Relaxed structures from a DFT study of an adlayer of C2H5 on Ni(111)

They can include metastable forms and reference structures, such as a clean host or a free molecule. Learned potentials proposed many of the starting structures, and made any amorphous part.

A slab (C10H25Ni64, net moment 37.5 μB), relaxed in rev-vdW-DF2 with the first 32 atoms held:
99
Lattice="9.8909 0 0 -4.9455 8.5658 0 0 0 22.5" pbc="T T F"
Ni 0 0 6
Ni 2.473 0 6
Ni 4.946 0 6
Ni 7.418 0 6
Ni -1.236 2.141 6
Ni 1.236 2.141 6
Ni 3.709 2.141 6
Ni 6.182 2.141 6
Ni -2.473 4.283 6
Ni 0 4.283 6
Ni 2.473 4.283 6
Ni 4.946 4.283 6
Ni -3.709 6.424 6
Ni -1.236 6.424 6
Ni 1.236 6.424 6
Ni 3.709 6.424 6
Ni 0 1.428 8.019
Ni 2.473 1.428 8.019
Ni 4.946 1.428 8.019
Ni 7.418 1.428 8.019
Ni -1.236 3.569 8.019
Ni 1.236 3.569 8.019
Ni 3.709 3.569 8.019
Ni 6.182 3.569 8.019
Ni -2.473 5.71 8.019
Ni 0 5.71 8.019
Ni 2.473 5.71 8.019
Ni 4.946 5.71 8.019
Ni -3.709 7.852 8.019
Ni -1.236 7.852 8.019
Ni 1.236 7.852 8.019
Ni 3.709 7.852 8.019
Ni 1.246 0.688 10.043
Ni 8.659 0.7 10.014
Ni 0.011 2.85 9.986
Ni 4.945 2.844 10.029
Ni 2.482 2.864 10.022
Ni 7.416 2.857 10.023
Ni -1.247 4.996 10.047
Ni 1.26 4.999 10.048
Ni 3.705 5.01 10.036
Ni 6.197 4.992 10.018
Ni 0.008 7.132 10.032
Ni 2.463 7.126 10.044
Ni 4.948 7.123 10.023
Ni 3.699 0.717 10.068
Ni 6.191 0.72 10.055
Ni -2.448 7.145 10.059
Ni 4.937 0.016 12.008
Ni -1.204 2.145 11.962
Ni 1.223 2.124 11.969
Ni 0.021 4.239 11.956
Ni 4.949 4.334 11.953
Ni -3.672 6.402 11.99
Ni -4.922 8.547 12.023
Ni 2.465 8.546 12.038
Ni 3.688 2.135 12.059
Ni 6.215 2.146 12.074
Ni 2.501 4.246 12.133
Ni 7.416 4.23 12.137
Ni -1.216 6.412 12.079
Ni 1.191 6.407 12.125
Ni 3.7 6.45 12.089
Ni -2.497 8.539 12.234
C 3.655 7.755 13.674
H 3.726 2.389 13.847
C 3.221 3.409 13.822
C 0.129 6.514 13.829
H 2.796 8.484 13.834
H 6.193 2.419 13.912
C 6.889 3.316 13.853
H -0.971 6.23 13.867
H 4.546 8.402 13.892
C 2.15 0.036 14.183
H 4.03 4.078 14.169
H 5.023 0.114 14.283
H 1.314 0.739 14.322
H 6.275 4.131 14.279
H 0.592 5.61 14.266
H -1.182 2.204 14.401
H -3.668 6.591 14.384
H 3.041 0.546 14.576
H 1.231 2.811 14.56
C 8.075 3.027 14.779
H 4.39 6.025 14.814
H 2.631 6.167 14.778
C 3.561 6.742 14.828
C 0.33 7.714 14.761
C 2.124 3.358 14.895
H -1.167 3.909 14.887
C -3.073 7.318 14.963
H 1.369 7.793 15.099
H 1.798 4.368 15.179
H -2.155 6.795 15.259
H -0.296 7.626 15.667
H 7.724 2.738 15.788
H 2.497 2.868 15.813
H 3.597 7.263 15.803
H -3.634 7.535 15.89

A slab (C12H30Ni64, net moment 37.1 μB), relaxed in rev-vdW-DF2 with the first 32 atoms held:
106
Lattice="9.8909 0 0 -4.9455 8.5658 0 0 0 22.5" pbc="T T F"
Ni 0 0 6
Ni 2.473 0 6
Ni 4.946 0 6
Ni 7.418 0 6
Ni -1.236 2.141 6
Ni 1.236 2.141 6
Ni 3.709 2.141 6
Ni 6.182 2.141 6
Ni -2.473 4.283 6
Ni 0 4.283 6
Ni 2.473 4.283 6
Ni 4.946 4.283 6
Ni -3.709 6.424 6
Ni -1.236 6.424 6
Ni 1.236 6.424 6
Ni 3.709 6.424 6
Ni 0 1.428 8.019
Ni 2.473 1.428 8.019
Ni 4.946 1.428 8.019
Ni 7.418 1.428 8.019
Ni -1.236 3.569 8.019
Ni 1.236 3.569 8.019
Ni 3.709 3.569 8.019
Ni 6.182 3.569 8.019
Ni -2.473 5.71 8.019
Ni 0 5.71 8.019
Ni 2.473 5.71 8.019
Ni 4.946 5.71 8.019
Ni -3.709 7.852 8.019
Ni -1.236 7.852 8.019
Ni 1.236 7.852 8.019
Ni 3.709 7.852 8.019
Ni 1.242 0.725 10.026
Ni 3.719 0.703 10.038
Ni 6.178 0.715 10.043
Ni 8.667 0.705 10.023
Ni 0.005 2.848 10.008
Ni 2.481 2.845 10.014
Ni 4.953 2.873 10.013
Ni 7.415 2.868 10.04
Ni -1.243 4.989 10.047
Ni 1.244 4.995 10.009
Ni -2.486 7.125 10.021
Ni 0.002 7.14 10.011
Ni 2.495 7.127 10.022
Ni 3.73 5 10.074
Ni 6.187 5 10.114
Ni 4.948 7.115 10.058
Ni 2.491 0.006 11.987
Ni 7.424 0.003 11.997
Ni 9.871 0.003 12.016
Ni 3.725 2.126 11.993
Ni 6.199 2.132 12.021
Ni 8.647 2.124 11.99
Ni -0.015 4.262 11.997
Ni 2.49 4.277 11.996
Ni -1.223 6.41 12
Ni 1.256 6.426 11.974
Ni 1.23 2.191 12.079
Ni 0.018 8.488 12.128
Ni 4.963 4.24 12.165
Ni -2.43 4.274 12.219
Ni 3.67 6.432 12.207
Ni -3.713 6.453 12.153
C -3.607 7.84 13.636
H 2.172 0.068 13.677
H 3.996 2.085 13.699
C 4.821 2.887 13.673
C 1.335 3.338 13.729
H -4.528 8.505 13.747
H 5.745 2.24 13.795
H 2.22 4.029 13.818
C -0.151 7.449 13.828
H 0.472 4.016 13.929
H -1.03 6.755 13.877
H 0.713 6.787 14.03
C -2.023 4.208 14.144
C 3.202 6.54 14.115
H 7.339 0.008 14.337
H -1.23 2.165 14.341
H 2.327 5.901 14.311
H -1.165 4.866 14.351
H 6.983 4.751 14.496
H 4.07 5.977 14.48
C 1.449 2.409 14.949
C 8.044 2.894 14.896
C 3.04 7.854 14.87
H 3.708 0.379 15.019
H 0.639 1.672 14.993
H 2.4 1.86 14.953
C 4.644 3.553 15.046
C -3.47 7.19 15.022
C -0.295 8.381 15.039
H 3.995 8.365 15.047
H 5.471 0.54 15.107
H 7.09 2.394 15.107
H 3.673 4.053 15.139
H -2.507 6.682 15.143
H 5.629 6.458 15.222
H 5.423 4.295 15.256
H 4.697 2.793 15.847
H -3.534 7.961 15.812
H 1.409 2.998 15.884
H -1.35 3.063 15.871
H 2.58 7.678 15.862
H -0.289 7.792 15.976

A slab (C12H30Ni64, net moment 37.2 μB), relaxed in rev-vdW-DF2 with the first 32 atoms held:
106
Lattice="9.8909 0 0 -4.9455 8.5658 0 0 0 22.5" pbc="T T F"
Ni 0 0 6
Ni 2.473 0 6
Ni 4.946 0 6
Ni 7.418 0 6
Ni -1.236 2.141 6
Ni 1.236 2.141 6
Ni 3.709 2.141 6
Ni 6.182 2.141 6
Ni -2.473 4.283 6
Ni 0 4.283 6
Ni 2.473 4.283 6
Ni 4.946 4.283 6
Ni -3.709 6.424 6
Ni -1.236 6.424 6
Ni 1.236 6.424 6
Ni 3.709 6.424 6
Ni 0 1.428 8.019
Ni 2.473 1.428 8.019
Ni 4.946 1.428 8.019
Ni 7.418 1.428 8.019
Ni -1.236 3.569 8.019
Ni 1.236 3.569 8.019
Ni 3.709 3.569 8.019
Ni 6.182 3.569 8.019
Ni -2.473 5.71 8.019
Ni 0 5.71 8.019
Ni 2.473 5.71 8.019
Ni 4.946 5.71 8.019
Ni -3.709 7.852 8.019
Ni -1.236 7.852 8.019
Ni 1.236 7.852 8.019
Ni 3.709 7.852 8.019
Ni 3.708 0.702 10.017
Ni 8.65 0.697 10.04
Ni -0.003 2.847 10.021
Ni 2.484 2.853 10.014
Ni 7.415 2.855 10.01
Ni 1.241 4.999 10.005
Ni 3.701 4.987 10.019
Ni 6.191 5.01 10.022
Ni -0.014 7.129 10.025
Ni 2.482 7.145 10.035
Ni 4.968 7.132 10.018
Ni 1.257 0.708 10.05
Ni 6.196 0.713 10.053
Ni 4.957 2.847 10.051
Ni -1.233 5.005 10.06
Ni -2.461 7.134 10.123
Ni 0.025 0.008 11.996
Ni 1.232 2.123 12.016
Ni 3.732 2.123 12.017
Ni 8.648 2.099 11.995
Ni -2.462 4.274 12.014
Ni 0.011 4.311 12.017
Ni 2.432 4.262 12.039
Ni 4.939 4.271 11.991
Ni 1.242 6.44 11.978
Ni 3.706 6.451 11.994
Ni 0.018 8.557 11.971
Ni 6.242 2.152 12.124
Ni 6.158 6.424 12.127
Ni 2.521 0.023 12.188
Ni 2.469 8.531 12.214
Ni -1.203 6.378 12.254
C 1.34 3.615 13.628
C 4.984 5.703 13.624
C 7.14 2.921 13.746
H 4.742 4.586 13.704
C 3.373 0.918 13.806
H 3.659 2.022 13.779
H 1.13 2.512 13.792
H 7.366 4.036 13.783
H 0.323 4.064 13.82
H 3.952 6.151 13.76
H 4.342 0.436 14.04
H 8.14 2.463 13.953
C 2.32 8.087 14.123
C -0.935 6.446 14.223
H 2.157 7 14.234
H -1.906 6.951 14.297
H -0.151 7.202 14.361
H 1.375 8.547 14.45
H 4.455 8.357 14.547
H 3.216 3.635 14.782
C 2.201 4.05 14.826
H 1.451 1.029 14.927
H 5.306 3.205 14.926
H 2.294 5.144 14.881
C 6.266 2.676 14.986
C 5.687 5.997 14.957
C 3.475 8.538 15.015
C 2.511 0.78 15.075
H 6.039 1.614 15.135
H 6.603 5.41 15.066
H -3.945 7.056 15.055
H 8.373 1.044 15.245
H -1.25 4.445 15.173
C -0.801 5.432 15.355
H -2.388 8.32 15.461
H 0.246 5.269 15.632
H 1.751 3.703 15.774
H 5.024 5.738 15.804
H 2.903 1.431 15.878
H 6.78 3.03 15.899
H 3.462 7.999 15.982
H -1.297 5.837 16.258

A slab (C12H30Ni64, net moment 37.3 μB), relaxed in rev-vdW-DF2 with the first 32 atoms held:
106
Lattice="9.8909 0 0 -4.9455 8.5658 0 0 0 22.5" pbc="T T F"
Ni 0 0 6
Ni 2.473 0 6
Ni 4.946 0 6
Ni 7.418 0 6
Ni -1.236 2.141 6
Ni 1.236 2.141 6
Ni 3.709 2.141 6
Ni 6.182 2.141 6
Ni -2.473 4.283 6
Ni 0 4.283 6
Ni 2.473 4.283 6
Ni 4.946 4.283 6
Ni -3.709 6.424 6
Ni -1.236 6.424 6
Ni 1.236 6.424 6
Ni 3.709 6.424 6
Ni 0 1.428 8.019
Ni 2.473 1.428 8.019
Ni 4.946 1.428 8.019
Ni 7.418 1.428 8.019
Ni -1.236 3.569 8.019
Ni 1.236 3.569 8.019
Ni 3.709 3.569 8.019
Ni 6.182 3.569 8.019
Ni -2.473 5.71 8.019
Ni 0 5.71 8.019
Ni 2.473 5.71 8.019
Ni 4.946 5.71 8.019
Ni -3.709 7.852 8.019
Ni -1.236 7.852 8.019
Ni 1.236 7.852 8.019
Ni 3.709 7.852 8.019
Ni 1.26 0.702 10.044
Ni 3.713 0.703 10.011
Ni 8.654 0.693 10.034
Ni 0.001 2.844 10.009
Ni 4.964 2.849 10.041
Ni 2.484 2.854 10.008
Ni 7.418 2.857 10.008
Ni 1.244 5 10.006
Ni 3.697 4.986 10.023
Ni 6.19 5.009 10.02
Ni -0.009 7.137 10.035
Ni 4.965 7.127 10.02
Ni 6.202 0.711 10.069
Ni -1.231 5.01 10.058
Ni -2.46 7.126 10.123
Ni 2.475 7.143 10.053
Ni 0.033 0.002 11.994
Ni 4.965 0.015 12.002
Ni 1.241 2.108 12.008
Ni 3.732 2.138 11.995
Ni 8.656 2.099 11.979
Ni -2.458 4.29 12.015
Ni 0 4.283 11.991
Ni 4.942 4.274 11.988
Ni 1.237 6.436 12
Ni 3.702 6.444 12.001
Ni 6.261 2.169 12.121
Ni 2.425 4.241 12.053
Ni 6.166 6.422 12.132
Ni 2.538 0.006 12.156
Ni 2.505 8.542 12.245
Ni -1.198 6.4 12.27
C 1.351 3.514 13.642
C 4.944 5.675 13.604
C 3.587 0.889 13.699
C 7.149 2.97 13.743
H 4.716 4.555 13.703
H 3.905 6.102 13.747
H 3.723 2.021 13.761
H 1.176 2.397 13.787
H 0.313 3.912 13.81
H 7.378 4.088 13.778
H 4.634 0.541 13.884
H 8.149 2.517 13.939
H 0.835 6.073 13.896
C -0.238 6.362 14.03
C 2.585 8.221 14.189
H -0.185 7.414 14.326
H 2.498 7.137 14.355
H 9.668 0.019 14.492
H 6.575 0.068 14.549
H 1.752 0.863 14.923
H 3.162 3.505 14.899
C 2.155 3.943 14.883
H 2.273 5.036 14.94
C 5.667 6.004 14.915
C 8.705 0.192 15.001
C 2.796 0.525 14.962
C 6.297 2.728 14.999
H 5.327 3.238 14.952
H 6.561 5.388 15.032
H -3.921 7.053 14.964
H -0.977 4.537 15.087
H -2.157 8.005 15.112
H 8.638 1.27 15.195
H 6.097 1.663 15.167
C -0.742 5.597 15.26
H -1.641 6.067 15.677
H 1.641 3.619 15.806
H 5.007 5.803 15.781
H 3.264 0.982 15.855
H 6.821 3.103 15.899
H 3.814 8.258 15.987
H 0.026 5.631 16.055

A slab (C12H30Ni64, net moment 37.3 μB), relaxed in rev-vdW-DF2 with the first 32 atoms held:
106
Lattice="9.8909 0 0 -4.9455 8.5658 0 0 0 22.5" pbc="T T F"
Ni 0 0 6
Ni 2.473 0 6
Ni 4.946 0 6
Ni 7.418 0 6
Ni -1.236 2.141 6
Ni 1.236 2.141 6
Ni 3.709 2.141 6
Ni 6.182 2.141 6
Ni -2.473 4.283 6
Ni 0 4.283 6
Ni 2.473 4.283 6
Ni 4.946 4.283 6
Ni -3.709 6.424 6
Ni -1.236 6.424 6
Ni 1.236 6.424 6
Ni 3.709 6.424 6
Ni 0 1.428 8.019
Ni 2.473 1.428 8.019
Ni 4.946 1.428 8.019
Ni 7.418 1.428 8.019
Ni -1.236 3.569 8.019
Ni 1.236 3.569 8.019
Ni 3.709 3.569 8.019
Ni 6.182 3.569 8.019
Ni -2.473 5.71 8.019
Ni 0 5.71 8.019
Ni 2.473 5.71 8.019
Ni 4.946 5.71 8.019
Ni -3.709 7.852 8.019
Ni -1.236 7.852 8.019
Ni 1.236 7.852 8.019
Ni 3.709 7.852 8.019
Ni 3.704 0.712 10.022
Ni 6.185 0.712 10.006
Ni 8.672 0.713 10.01
Ni -0.012 2.841 10.02
Ni 2.472 2.862 10.016
Ni 4.951 2.863 10.046
Ni 7.425 2.862 10.012
Ni -1.229 5.011 10.041
Ni 1.256 4.985 10.019
Ni 6.169 4.998 10.042
Ni 0.011 7.123 10.01
Ni 2.494 7.123 10.047
Ni 4.949 7.123 10.018
Ni 1.255 0.702 10.055
Ni 3.71 4.985 10.105
Ni -2.456 7.145 10.093
Ni 1.228 2.114 11.997
Ni 3.725 2.142 11.989
Ni 6.181 2.171 12.008
Ni -2.464 4.323 11.99
Ni -0.026 4.278 11.991
Ni -3.666 6.424 12.034
Ni 1.27 6.411 12.014
Ni -4.921 8.551 12.011
Ni 0 8.553 11.963
Ni 2.496 8.556 11.983
Ni 8.596 2.12 12.066
Ni 2.439 4.253 12.133
Ni 3.768 6.422 12.142
Ni 2.527 0.053 12.24
Ni 4.961 4.256 12.213
Ni -1.167 6.455 12.161
C 7.494 1.424 13.648
C 1.186 3.576 13.622
H 0.973 2.459 13.725
H 0.11 3.986 13.683
C 0.138 6.851 13.737
C 4.707 7.231 13.724
H 7.308 0.31 13.77
H 6.465 1.841 13.831
H 1.169 6.372 13.814
H 4.968 8.345 13.751
H 5.709 6.767 13.918
H 0.362 7.919 13.946
C 3.021 0.805 14.03
H 3.171 1.905 13.984
C 5.076 3.911 14.144
H 4.01 0.411 14.291
H 4.91 2.84 14.336
H 7.224 4.259 14.423
H 4.155 4.418 14.449
C 8.316 1.804 14.891
H -1.28 2.86 14.896
H -0.758 5.229 14.923
C -0.663 6.321 14.932
H -1.68 6.729 14.942
H 2.86 7.409 14.927
H -0.664 1.202 14.96
C 1.737 3.946 15.008
C 6.269 4.404 14.953
C 3.888 7.026 15.008
H 1.928 5.022 15.103
C 2.093 0.531 15.215
H 1.16 1.105 15.166
H 2.67 3.414 15.232
H 6.204 5.475 15.186
H 3.823 5.966 15.278
H -3.125 8.037 15.31
H 7.731 1.62 15.812
H 1.011 3.669 15.795
H 6.342 3.869 15.918
H -0.175 6.61 15.883
H 4.368 7.543 15.859
H 2.597 0.821 16.157

A slab (C14H35Ni64, net moment 37 μB), relaxed in rev-vdW-DF2 with the first 32 atoms held:
113
Lattice="9.8909 0 0 -4.9455 8.5658 0 0 0 22.5" pbc="T T F"
Ni 0 0 6
Ni 2.473 0 6
Ni 4.946 0 6
Ni 7.418 0 6
Ni -1.236 2.141 6
Ni 1.236 2.141 6
Ni 3.709 2.141 6
Ni 6.182 2.141 6
Ni -2.473 4.283 6
Ni 0 4.283 6
Ni 2.473 4.283 6
Ni 4.946 4.283 6
Ni -3.709 6.424 6
Ni -1.236 6.424 6
Ni 1.236 6.424 6
Ni 3.709 6.424 6
Ni 0 1.428 8.019
Ni 2.473 1.428 8.019
Ni 4.946 1.428 8.019
Ni 7.418 1.428 8.019
Ni -1.236 3.569 8.019
Ni 1.236 3.569 8.019
Ni 3.709 3.569 8.019
Ni 6.182 3.569 8.019
Ni -2.473 5.71 8.019
Ni 0 5.71 8.019
Ni 2.473 5.71 8.019
Ni 4.946 5.71 8.019
Ni -3.709 7.852 8.019
Ni -1.236 7.852 8.019
Ni 1.236 7.852 8.019
Ni 3.709 7.852 8.019
Ni 1.216 0.71 10.002
Ni 3.706 0.719 10.024
Ni 6.194 0.704 10.033
Ni -0.014 2.847 10.027
Ni 7.43 2.85 10.038
Ni 2.492 2.856 10.042
Ni 4.943 2.858 10.046
Ni -1.215 4.987 10.027
Ni 1.255 5 10.043
Ni 6.176 4.977 10.037
Ni -2.464 7.129 10
Ni 0.001 7.136 10.043
Ni 2.481 7.143 10.014
Ni 4.957 7.138 10.029
Ni 8.653 0.708 10.099
Ni 3.714 4.971 10.057
Ni 1.237 2.114 11.935
Ni 2.444 0 11.967
Ni 6.202 2.155 11.97
Ni -2.43 4.261 12.02
Ni 0.042 4.289 12.034
Ni -1.259 6.411 12.038
Ni 3.74 6.407 11.956
Ni 6.182 6.415 11.998
Ni 1.235 6.457 12.038
Ni -0.049 8.562 12.019
Ni 3.73 2.105 12.141
Ni 2.443 4.268 12.136
Ni 2.457 8.513 12.141
Ni 8.645 2.138 12.191
Ni 4.949 4.264 12.196
Ni -4.931 8.553 12.165
C -2.305 5.801 13.624
H 4.673 0.188 13.801
C 4.424 1.293 13.825
H 0.253 3.903 13.785
C 1.382 3.917 13.828
H -2.378 4.693 13.819
H -3.36 6.141 13.805
H 1.622 6.413 13.774
C 2.151 7.411 13.825
C 0.866 0.103 13.939
H 1.625 2.84 13.936
H -2.998 8.401 13.867
H 5.407 1.771 13.987
H 3.206 7.101 13.974
H 0.855 1.187 14.128
C 8.185 2.084 14.109
H 7.109 2.321 14.131
C 4.677 4.48 14.135
H 8.271 0.998 14.203
H 3.768 3.877 14.176
H 4.35 5.529 14.211
H -0.411 6.154 14.641
C -1.472 6.379 14.771
H -1.578 7.468 14.837
C 3.648 1.477 15.136
H 5.244 6.897 15.145
H 2.697 0.939 15.166
C 1.7 4.58 15.189
H 2.646 5.133 15.219
C 1.66 7.998 15.162
C 5.269 7.993 15.198
H 6.775 0.51 15.271
H 3.433 2.53 15.342
C -1.065 2.724 15.331
H -1.093 3.822 15.334
H 0.591 7.822 15.321
H 5.894 3.111 15.369
C 5.526 4.145 15.353
H 4.257 8.339 15.446
H -0.022 2.415 15.48
H 6.388 4.806 15.499
H 0.912 5.272 15.506
H -1.791 5.966 15.749
H 4.263 1.114 15.982
H 1.758 3.804 15.971
H 2.19 7.501 15.994
H -3.983 8.254 16.064
H 8.269 2.395 16.23
H 4.896 4.261 16.257

A slab (C14H35Ni64, net moment 37.6 μB), relaxed in rev-vdW-DF2 with the first 32 atoms held:
113
Lattice="9.8909 0 0 -4.9455 8.5658 0 0 0 22.5" pbc="T T F"
Ni 0 0 6
Ni 2.473 0 6
Ni 4.946 0 6
Ni 7.418 0 6
Ni -1.236 2.141 6
Ni 1.236 2.141 6
Ni 3.709 2.141 6
Ni 6.182 2.141 6
Ni -2.473 4.283 6
Ni 0 4.283 6
Ni 2.473 4.283 6
Ni 4.946 4.283 6
Ni -3.709 6.424 6
Ni -1.236 6.424 6
Ni 1.236 6.424 6
Ni 3.709 6.424 6
Ni 0 1.428 8.019
Ni 2.473 1.428 8.019
Ni 4.946 1.428 8.019
Ni 7.418 1.428 8.019
Ni -1.236 3.569 8.019
Ni 1.236 3.569 8.019
Ni 3.709 3.569 8.019
Ni 6.182 3.569 8.019
Ni -2.473 5.71 8.019
Ni 0 5.71 8.019
Ni 2.473 5.71 8.019
Ni 4.946 5.71 8.019
Ni -3.709 7.852 8.019
Ni -1.236 7.852 8.019
Ni 1.236 7.852 8.019
Ni 3.709 7.852 8.019
Ni 1.255 0.69 10.044
Ni 3.709 0.703 10.043
Ni 4.965 2.833 10.027
Ni -0.007 2.855 10.017
Ni 2.475 2.85 10.003
Ni -1.244 5.006 10.034
Ni 1.251 4.99 10.018
Ni 3.713 4.997 10.005
Ni 6.183 4.99 10.027
Ni 0.001 7.14 10.032
Ni 2.481 7.141 10.022
Ni 4.984 7.125 10.026
Ni 6.218 0.705 10.053
Ni 8.673 0.721 10.05
Ni 7.421 2.838 10.065
Ni -2.45 7.138 10.104
Ni 4.975 0.028 12.01
Ni 1.23 2.135 11.978
Ni 3.679 2.115 11.993
Ni 7.381 4.241 12.019
Ni 0.004 4.266 11.963
Ni 2.497 4.253 12.043
Ni 4.925 4.272 11.987
Ni 1.254 6.447 12.002
Ni 3.711 6.39 11.973
Ni -4.889 8.545 12.013
Ni 6.172 2.096 12.139
Ni -3.632 6.344 12.129
Ni 2.589 8.53 12.113
Ni 2.462 0.014 12.235
Ni -1.204 2.196 12.162
Ni -1.125 6.455 12.164
C 3.783 7.683 13.646
C 3.393 3.709 13.719
H 1.316 6.152 13.703
H 3.932 6.544 13.674
H 4.869 8.014 13.744
H 3.386 2.598 13.849
H 4.478 3.965 13.826
H 6.865 4.255 13.82
C -3.108 5.385 13.831
C 0.179 6.012 13.763
H 0.68 2.757 13.903
H 0.102 4.904 13.856
H 5.702 0.296 13.979
C 6.033 1.358 13.966
C -0.375 2.405 13.956
H -2.08 5.721 14.016
H 7.127 1.296 14.052
C 2.709 0.08 14.189
H 3.752 0.412 14.246
H -0.282 1.334 14.161
H -2.225 7.567 14.35
H 1.648 4.009 15.031
C 2.708 4.285 14.965
H 2.758 5.38 14.995
C 3.201 7.938 15.049
H -1.146 4.137 15.106
H 4.954 5.374 15.083
C 5.988 5.733 15.092
H 2.144 7.662 15.122
C 5.502 2.028 15.232
C -1.02 3.053 15.18
C -0.112 6.546 15.18
C 1.94 0.726 15.331
H 1.918 1.821 15.292
H 5.748 3.096 15.293
H -3.929 6.817 15.259
H 0.002 7.633 15.267
H 0.9 0.381 15.417
H 8.235 0.423 15.353
H 4.417 1.931 15.362
H 7.882 2.632 15.395
H -1.125 6.305 15.531
H 3.754 7.344 15.799
H 3.202 3.908 15.882
H 0.585 6.077 15.898
H 6.478 5.286 15.979
H 5.965 1.542 16.114
H -0.39 2.858 16.07
H 2.439 0.449 16.282

A slab (C14H35Ni64, net moment 37.7 μB), relaxed in rev-vdW-DF2 with the first 32 atoms held:
113
Lattice="9.8909 0 0 -4.9455 8.5658 0 0 0 22.5" pbc="T T F"
Ni 0 0 6
Ni 2.473 0 6
Ni 4.946 0 6
Ni 7.418 0 6
Ni -1.236 2.141 6
Ni 1.236 2.141 6
Ni 3.709 2.141 6
Ni 6.182 2.141 6
Ni -2.473 4.283 6
Ni 0 4.283 6
Ni 2.473 4.283 6
Ni 4.946 4.283 6
Ni -3.709 6.424 6
Ni -1.236 6.424 6
Ni 1.236 6.424 6
Ni 3.709 6.424 6
Ni 0 1.428 8.019
Ni 2.473 1.428 8.019
Ni 4.946 1.428 8.019
Ni 7.418 1.428 8.019
Ni -1.236 3.569 8.019
Ni 1.236 3.569 8.019
Ni 3.709 3.569 8.019
Ni 6.182 3.569 8.019
Ni -2.473 5.71 8.019
Ni 0 5.71 8.019
Ni 2.473 5.71 8.019
Ni 4.946 5.71 8.019
Ni -3.709 7.852 8.019
Ni -1.236 7.852 8.019
Ni 1.236 7.852 8.019
Ni 3.709 7.852 8.019
Ni 1.248 0.705 10.025
Ni 3.699 0.705 10.039
Ni -0.011 2.848 10.043
Ni 4.972 2.835 10.033
Ni 2.478 2.851 9.997
Ni -1.238 4.998 10.023
Ni 1.249 4.988 10.009
Ni 3.716 4.985 10.023
Ni 6.196 4.99 10.007
Ni -0.007 7.146 10.023
Ni 2.478 7.136 10.03
Ni 4.969 7.118 10.024
Ni 6.209 0.7 10.057
Ni 8.655 0.716 10.057
Ni 7.431 2.831 10.081
Ni -2.465 7.135 10.088
Ni 4.926 0.015 12.013
Ni 1.235 2.128 12.001
Ni 3.704 2.154 11.995
Ni 2.489 4.223 12.043
Ni 7.435 4.245 12.021
Ni -0.013 4.254 11.989
Ni 4.965 4.277 11.997
Ni 1.237 6.428 11.979
Ni 3.689 6.384 11.997
Ni -4.899 8.551 11.954
Ni 6.199 2.046 12.126
Ni 6.22 6.327 12.117
Ni -1.176 6.417 12.111
Ni -1.191 2.144 12.25
Ni 2.561 8.484 12.192
Ni -2.5 8.557 12.18
C 0.036 5.803 13.633
C 2.539 3.15 13.713
H 5.355 4.128 13.689
H 0.072 4.675 13.742
C 6.139 4.965 13.69
H 1.151 6.067 13.665
H 3.686 6.38 13.727
H 4.732 0.51 13.846
C 5.69 1.106 13.825
H 3.331 2.362 13.827
H 7.091 4.349 13.806
C 3.424 7.49 13.813
H 1.602 2.571 13.889
H 6.471 0.355 13.998
H 4.399 7.977 13.968
H -2.229 7.377 14.135
C -2.831 8.292 14.105
C -0.883 1.959 14.198
H -3.869 7.949 14.19
H -0.042 1.258 14.303
H 8.096 1.384 14.368
C 2.716 4.079 14.918
H 3.677 4.6 14.893
H 1.935 4.844 14.976
C -0.436 6.271 15.017
C 5.676 2.007 15.063
H 6.592 2.604 15.135
H 4.827 2.7 15.095
C 5.924 5.563 15.093
H -0.42 7.365 15.113
H -1.528 3.798 15.226
H -1.445 5.919 15.239
H 4.997 6.14 15.16
H 1.696 7.244 15.198
C 2.743 7.553 15.195
C -0.764 3.012 15.287
H 0.217 3.504 15.313
C 2.416 0.548 15.351
H 3.431 0.96 15.39
H -3.167 6.24 15.401
H 1.712 1.377 15.507
H 7.735 0.002 15.615
H 5.869 4.754 15.845
H 0.213 5.857 15.812
H 2.678 3.501 15.861
H 3.273 6.9 15.912
H 5.623 1.387 15.98
H -2.632 8.454 16.236
H -0.892 2.524 16.273
